Relaxed point defects in AlMo3B8 (P6/mmm)

Each is one defect in a periodic cell, named by the atoms that it adds and removes. Nearby atoms may have rearranged, and its site needn't be the most stable one. Unless it was free, the lattice is the bulk crystal's, which may come from another functional.

One interstitial H atom (Al6B48HMo18), relaxed in r2SCAN with the lattice free:
73
Lattice="-3.0301 5.2492 6.5234 -3.0334 -5.2667 6.5359 0.0208 -0.0235 19.5987" pbc="T T T"
Al -0.186 -0.012 3.237
B -1.506 -0.828 4.852
B -1.504 0.885 4.92
Mo -1.519 -2.597 6.298
Al -0.024 -0.046 6.533
B -3.023 -3.515 8.008
B -3.04 -1.767 8.124
B -1.515 -0.912 8.148
B -3.042 3.539 8.136
B -1.512 0.822 8.186
B -3.055 1.729 8.161
Mo -1.562 2.634 9.652
Al -0.003 -0.027 9.78
Mo -4.547 2.582 9.829
Mo -3.041 -0.105 9.908
B -4.575 -0.91 11.449
B -1.476 -0.909 11.406
B -4.591 0.824 11.378
B -1.464 0.864 11.357
B -3.003 1.764 11.351
B -3.005 3.555 11.363
B -3.019 -3.53 11.527
B -3.025 -1.799 11.482
Mo -2.98 0.067 12.873
Mo -4.507 -2.648 13.228
Mo -1.512 -2.632 13.254
B -4.548 0.888 14.452
B -4.545 -0.834 14.625
B -3.022 1.73 14.62
B -3.033 -3.578 14.741
B -3.019 -1.73 14.706
B -1.489 -0.849 14.707
B -1.5 0.861 14.677
B -3.047 3.474 14.675
Mo -4.584 2.428 16.242
Al 0.006 -0.038 16.316
H -4.609 0.726 16.282
Mo -2.99 -0.136 16.383
Mo -1.562 2.543 16.44
B -3.026 -3.548 17.908
B -3.047 3.504 17.94
B -3.028 -1.774 17.95
B -4.542 -0.874 17.982
B -1.496 -0.894 17.988
B -1.494 0.817 18.003
B -3.047 1.723 18.02
B -4.55 0.868 18.118
Mo -1.537 -2.684 19.502
Mo -4.486 -2.622 19.563
Al 0 -0.058 19.558
Mo -3.043 0.026 19.747
B -3.023 -3.553 21.225
B -3.031 -1.812 21.219
B -4.584 -0.928 21.248
B -1.475 -0.904 21.188
B -1.459 0.871 21.16
B -2.993 1.75 21.239
B -2.988 3.516 21.232
B -4.586 0.817 21.264
Mo -2.995 -0.094 22.713
Mo -1.536 2.536 22.877
Mo -4.51 2.591 22.869
B -3.021 -1.753 24.423
B -4.557 -0.868 24.431
B -4.544 0.83 24.438
B -3.026 -3.594 24.456
B -3.004 1.718 24.48
B -2.998 3.475 24.502
Mo -4.503 -2.589 25.959
Al -6.035 -0.011 26.119
Mo -3.018 0.038 26.123
B -4.534 -0.901 27.763
B -4.549 0.831 27.765
